Relaxed structures: P42/mnm GeO2(110) on P42/mnm TiO2(110)

1 cell of GeO2(110) on 1 of TiO2(110), with [001] along [001]; the film is strained by +4.3% and +2.9% in the plane and −0.8% along its normal. The learned potential PET-MAD placed the film on the substrate, for up to three pairs of terminations. DFT then relaxed up to 6 Å on each side of the interface, with the rest of the substrate held and the rest of the film rigid, and the same atoms of each slab alone.

The interface (12 Ge, 48 O and 12 Ti atoms), relaxed in r2SCAN+rVV10:
72
Lattice="2.9574 0 0 0 6.4877 0 0 0 50.4" pbc="T T F"
O 0.01 6.484 6.553
Ti 1.497 0.003 7.615
O 1.484 2.026 7.681
O 1.485 4.46 7.687
Ti 0.004 3.245 8.009
O 0 0.003 9.092
O 0 3.242 9.806
Ti 0.012 6.487 10.944
O 1.478 1.298 11.053
O 1.478 5.187 11.052
Ti 1.478 3.243 11.164
O 0 3.244 12.34
O 0 0 13.044
Ti 1.479 0 14.314
O 1.479 1.974 14.314
Ti 0 3.244 14.314
O 1.479 4.514 14.314
O 0 0 15.584
O 0 3.244 16.288
Ti 0 0 17.558
O 1.479 1.27 17.558
Ti 1.479 3.244 17.558
O 1.479 5.218 17.558
O 0 3.244 18.828
O 0 0 19.532
Ti 1.456 0.009 20.799
O 1.479 1.976 20.802
Ti 2.934 3.25 20.804
O 1.478 4.512 20.802
O 2.957 0.001 22.062
O 2.957 3.245 22.783
Ti 2.933 0.008 24.036
O 1.477 1.268 24.033
Ti 1.458 3.255 24.045
O 1.478 5.223 24.034
O 0 3.245 25.315
O 2.954 0.002 26.013
Ge 1.475 0.003 27.21
O 1.476 1.995 27.211
Ge 2.955 3.246 27.21
O 1.476 4.5 27.213
O 2.954 0.001 28.395
O 0.002 3.245 29.104
Ge 0 0.001 30.288
O 1.479 1.248 30.287
Ge 1.48 3.244 30.29
O 1.479 5.241 30.295
O 0.001 3.246 31.473
O 0.001 0 32.178
Ge 1.48 0.001 33.368
O 1.48 2.003 33.367
Ge 0.001 3.246 33.368
O 1.48 4.488 33.37
O 0.001 0.003 34.559
O 0.001 3.244 35.264
Ge 0.001 0.002 36.454
O 1.48 1.244 36.456
Ge 1.48 3.245 36.454
O 1.48 5.247 36.453
O 0.001 3.246 37.645
O 0.001 0 38.35
Ge 1.48 0 39.492
O 1.48 1.978 39.532
O 1.48 4.511 39.535
Ge 0.001 3.244 39.583
O 0 0.001 40.714
O 0.001 3.242 41.445
Ge 2.954 0 42.522
O 1.475 1.183 42.787
Ge 1.474 3.244 42.793
O 1.477 5.304 42.782
O 2.952 3.247 43.849

The strained slab of P42/mnm GeO2(110) alone (12 Ge and 24 O atoms), relaxed in r2SCAN+rVV10:
36
Lattice="2.9574 0 0 0 6.4877 0 0 0 32" pbc="T T F"
O 2.953 0.007 7.064
Ge 1.474 0.007 8.113
O 1.475 2.067 8.142
O 1.475 4.435 8.141
Ge 2.954 3.251 8.392
O 2.955 0.007 9.467
O 2.955 3.251 10.198
Ge 2.956 0.007 11.324
O 1.477 1.273 11.379
Ge 1.477 3.251 11.417
O 1.477 5.229 11.379
O 2.956 3.252 12.561
O 2.956 0.005 13.267
Ge 1.477 0.006 14.457
O 1.478 2.009 14.455
Ge 2.956 3.251 14.457
O 1.477 4.493 14.459
O 2.956 0.008 15.647
O 2.956 3.249 16.353
Ge 2.956 0.008 17.543
O 1.477 1.249 17.545
Ge 1.477 3.25 17.543
O 1.478 5.253 17.541
O 2.956 3.252 18.733
O 2.956 0.005 19.439
Ge 1.477 0.005 20.58
O 1.477 1.984 20.62
O 1.477 4.516 20.624
Ge 2.955 3.25 20.672
O 2.955 0.007 21.803
O 2.956 3.247 22.534
Ge 2.952 0.005 23.61
O 1.473 1.188 23.875
Ge 1.471 3.249 23.882
O 1.474 5.31 23.871
O 2.949 3.253 24.937
